Relaxed surfaces of MgCuInTe3 (P-4)

Miller indices refer to the conventional cell with roughly a = 6.3 Å, c = 18.9 Å. A slab's termination, or an adsorbate's site, needn't be the most stable one. Unless it was free, the lattice is the bulk crystal's, which may come from another functional.

A (110) slab (12 Cu, 12 In, 12 Mg and 36 Te atoms), relaxed in r2SCAN with the first 24 atoms held:
72
Lattice="8.9185 0 0 0 18.9885 0 0 0 25.7671" pbc="T T F"
Te 6.829 4.747 11.629
Te 2.231 17.321 11.629
Mg 0 0 11.768
Mg 4.459 0 11.768
Cu 0 6.267 11.768
In 4.459 6.286 11.768
Te 2.093 11.162 11.773
Te 6.826 11.162 11.764
Cu 0 12.722 11.768
In 4.459 12.703 11.768
Te 2.09 4.747 11.908
Te 6.687 17.321 11.908
Te 8.914 7.826 13.861
Te 8.779 14.242 13.858
Te 0.139 1.667 14
Te 4.32 1.667 13.996
Cu 2.23 3.227 13.998
In 6.689 3.205 13.998
Mg 2.23 9.488 13.998
Mg 6.689 9.501 13.998
In 2.23 15.783 13.998
Cu 6.689 15.761 13.998
Te 4.464 7.826 14.135
Te 4.598 14.242 14.138
Te 2.246 17.085 7.039
Te 2.356 11.086 7.121
Te 6.555 11.104 7.107
Te 6.712 17.204 7.146
Te 6.487 4.576 7.16
Te 2.286 4.683 7.208
Mg 4.375 18.476 7.84
Cu 4.445 5.792 7.941
In 8.914 12.27 7.905
Mg 0.124 18.478 7.858
In 8.756 5.813 7.981
Cu 4.462 12.238 7.953
Cu 6.728 3.367 9.416
Te 4.445 7.848 9.428
Mg 2.262 9.566 9.446
Mg 6.625 9.576 9.437
Te 4.264 14.274 9.442
Cu 2.239 15.98 9.366
Te 4.671 1.658 9.525
Te 8.787 1.676 9.527
In 6.667 15.745 9.539
In 2.286 3.153 9.566
Te 0.191 14.337 9.748
Te 8.895 7.942 9.754
Te 2.415 4.844 16.021
Te 6.672 17.391 16.024
In 8.891 6.255 16.233
Te 2.458 11.158 16.23
Te 6.553 11.182 16.239
In 0.065 12.645 16.204
Mg 4.464 0.072 16.321
Mg 8.884 0.08 16.337
Te 6.492 4.78 16.324
Te 2.211 17.391 16.319
Cu 4.464 6.481 16.395
Cu 4.502 12.87 16.352
Cu 6.692 2.747 17.813
Cu 2.209 15.333 17.802
In 6.519 15.269 17.805
In 2.227 2.781 17.87
Mg 2.353 8.969 17.912
Mg 6.615 9.007 17.941
Te 4.589 1.592 18.646
Te 0.021 7.722 18.629
Te 4.223 14.08 18.606
Te 0.072 14.183 18.556
Te 8.783 1.613 18.662
Te 4.489 7.585 18.719

A (001) slab (4 Cu, 4 In, 4 Mg and 12 Te atoms), relaxed in r2SCAN:
24
Lattice="6.3064 0 0 0 6.3064 0 0 0 33.3419" pbc="T T F"
Te 4.651 1.344 8.722
Te 1.656 4.963 8.722
Mg 0 3.153 9.762
Cu 0 0 10.24
In 3.153 3.153 10.22
Te 1.525 1.43 11.889
Te 4.781 4.876 11.889
Cu 3.153 0 13.389
In 0 3.153 13.537
Te 4.599 1.449 15.002
Te 1.707 4.858 15.002
Mg 0 0 16.671
Mg 3.153 3.153 16.671
Te 1.449 1.707 18.34
Te 4.858 4.599 18.34
In 3.153 0 19.805
Cu 0 3.153 19.953
Te 4.876 1.525 21.453
Te 1.43 4.781 21.453
Cu 0 0 23.102
In 3.153 3.153 23.122
Mg 3.153 0 23.58
Te 1.344 1.656 24.62
Te 4.963 4.651 24.62

A (110) slab (12 Cu, 12 In, 12 Mg and 36 Te atoms), relaxed in r2SCAN with the first 34 atoms held:
72
Lattice="8.9185 0 0 0 18.9885 0 0 0 27.7177" pbc="T T F"
Te 6.829 4.747 11.629
Te 2.231 17.321 11.629
Mg 0 0 11.768
Mg 4.459 0 11.768
Cu 0 6.267 11.768
In 4.459 6.286 11.768
Te 2.093 11.162 11.773
Te 6.826 11.162 11.764
Cu 0 12.722 11.768
In 4.459 12.703 11.768
Te 2.09 4.747 11.908
Te 6.687 17.321 11.908
Te 8.914 7.826 13.861
Te 8.779 14.242 13.858
Te 0.139 1.667 14
Te 4.32 1.667 13.996
Cu 2.23 3.227 13.998
In 6.689 3.205 13.998
Mg 2.23 9.488 13.998
Mg 6.689 9.501 13.998
In 2.23 15.783 13.998
Cu 6.689 15.761 13.998
Te 4.464 7.826 14.135
Te 4.598 14.242 14.138
Te 2.369 4.747 16.088
Te 6.691 17.321 16.089
Mg 0 0 16.228
Mg 4.459 0 16.228
In 0 6.286 16.228
Cu 4.459 6.267 16.228
Te 2.366 11.162 16.223
Te 6.552 11.162 16.232
In 0 12.703 16.228
Cu 4.459 12.722 16.228
Te 6.932 4.427 6.94
Te 2.359 11.071 7.142
Te 6.561 11.073 7.143
Te 2.214 17.116 7.052
Te 6.621 17.236 7.164
In 8.914 12.255 7.929
Mg 0.057 18.454 7.877
Mg 4.307 18.571 7.861
Cu 4.469 12.218 7.969
In 0.293 5.285 8.27
Cu 5.663 5.959 8.3
Cu 6.675 3.48 9.339
Te 4.477 7.802 9.4
Mg 2.223 9.527 9.443
Mg 6.711 9.501 9.449
Te 4.242 14.265 9.437
Cu 2.222 15.981 9.363
Te 8.671 1.625 9.548
Te 4.492 1.835 9.47
In 2.062 3.328 9.45
In 6.632 15.745 9.535
Te 0.039 7.8 9.64
Te 0.169 14.347 9.749
Te 2.229 17.324 16.335
Te 6.563 4.662 16.387
Cu 7.019 2.54 17.732
Cu 2.212 15.269 17.821
Mg 2.336 8.981 17.917
Mg 6.607 8.995 17.949
In 6.506 15.231 17.903
In 2.233 3.065 18.307
Te 4.215 13.953 18.536
Te 4.472 7.521 18.555
Te 0.014 7.722 18.65
Te 0.071 14.163 18.623
Te 5.187 1.067 18.725
Te 0.141 1.39 18.666
Te 4.311 3.375 20.024

A (103) slab (12 Cu, 12 In, 12 Mg and 36 Te atoms), relaxed in r2SCAN with the first 24 atoms held:
72
Lattice="6.3064 0 0 0 26.8048 0 0 0 25.7881" pbc="T T F"
Te 4.73 24.743 11.637
Cu 0 13.391 11.733
Cu 0 26.793 11.733
Te 4.83 2.14 11.783
Mg 0 4.505 11.782
Te 4.823 6.865 11.767
Cu 0 9.012 11.821
Te 4.927 11.201 11.778
Te 4.827 15.538 11.788
Mg 0 17.903 11.777
In 0 22.399 11.806
Te 4.63 20.128 11.906
Te 1.476 0.046 13.884
Te 1.48 13.454 13.881
Mg 3.153 2.27 14.006
In 3.153 6.773 14.042
Te 1.379 8.976 14.011
In 3.153 11.181 13.982
Mg 3.153 15.677 14.011
Te 1.676 18.039 14.002
In 3.153 24.581 13.98
Te 1.483 4.499 14.143
Cu 3.153 20.189 14.055
Te 1.576 22.239 14.151
Te 4.721 6.615 7.065
Te 4.688 11.289 7.149
Te 4.727 20.036 7.092
Te 4.675 2.362 7.176
Te 4.888 15.645 7.23
Te 4.471 24.578 7.176
Mg 5.924 8.927 7.802
Mg 5.91 22.317 7.836
Cu 5.793 4.51 7.916
Cu 5.823 13.421 7.909
Cu 5.796 17.893 7.895
In 5.842 26.787 7.983
Mg 3.289 6.748 9.372
In 3.218 15.637 9.422
Mg 3.267 20.082 9.391
In 3.113 2.314 9.521
Te 1.494 4.576 9.459
In 3.2 11.248 9.491
Te 1.514 17.914 9.453
Cu 3.277 24.604 9.475
Te 1.414 13.435 9.587
Te 1.732 22.493 9.579
Te 1.569 8.939 9.742
Te 1.671 26.665 9.748
Te 4.819 20.307 16.047
Te 4.862 11.059 16.247
In 6.261 17.835 16.237
Mg 6.222 0.026 16.277
Te 4.81 2.449 16.265
Te 4.958 6.715 16.256
Cu 0.114 8.925 16.293
Cu 0.155 22.337 16.323
Te 4.819 24.427 16.255
Cu 0.214 4.456 16.446
Mg 0.112 13.439 16.36
Te 4.607 15.596 16.375
In 2.184 2.451 17.382
In 2.691 6.887 17.85
In 2.683 20.181 17.795
Cu 2.596 15.689 17.908
Mg 2.633 24.61 17.889
Mg 2.739 11.326 17.964
Te 1.283 9.069 18.626
Te 1.473 17.836 18.626
Te 1.331 0.077 18.689
Te 1.489 13.581 18.723
Te 1.276 22.375 18.664
Te 1.302 4.701 18.82

A (102) slab (8 Cu, 8 In, 8 Mg and 24 Te atoms), relaxed in r2SCAN with the first 18 atoms held:
48
Lattice="6.3064 0 0 0 22.7957 0 0 0 24.8461" pbc="T T F"
Mg 3.153 7.903 10.634
Mg 0 19.306 10.637
Te 1.476 5.698 10.95
Te 4.827 16.99 11.111
In 3.153 3.491 11.489
Cu 0 14.873 11.478
Te 4.927 12.735 11.951
Te 1.576 1.228 12.115
Cu 0 10.597 12.423
Cu 3.153 21.995 12.423
Te 4.823 8.481 12.79
Te 1.676 19.877 12.792
Mg 0 6.17 13.268
Mg 3.153 17.562 13.264
Te 1.48 15.356 13.572
Te 4.83 3.85 13.732
Cu 0 1.731 14.105
In 3.153 13.147 14.117
Te 1.353 0.453 7.311
Te 4.789 12.13 7.524
Cu 3.069 1.935 8.164
Te 1.392 18.79 8.25
Te 4.502 7.443 8.265
Mg 5.781 9.831 8.536
Mg 2.687 21.177 8.511
Te 4.812 3.292 9.191
Te 1.146 14.334 9.176
Cu 5.825 5.708 9.392
In 2.624 16.592 9.469
In 0.033 0.973 9.749
In 3.17 12.349 9.705
Te 4.665 21.548 10.344
Te 1.515 10.132 10.382
Te 4.778 22.446 14.366
Te 1.333 11.012 14.584
In 3.284 9.013 15.095
In 6.259 20.051 15.074
Mg 2.736 4.116 15.469
Te 1.649 6.617 15.493
Mg 5.834 15.579 15.458
Te 4.519 17.972 15.664
In 2.626 22.635 16.103
Cu 5.745 11.289 16.245
Te 1.189 2.149 16.432
Te 4.51 13.502 16.539
Cu 6.195 7.84 16.639
Te 1.463 20.534 17.343
Te 4.588 9.406 17.502
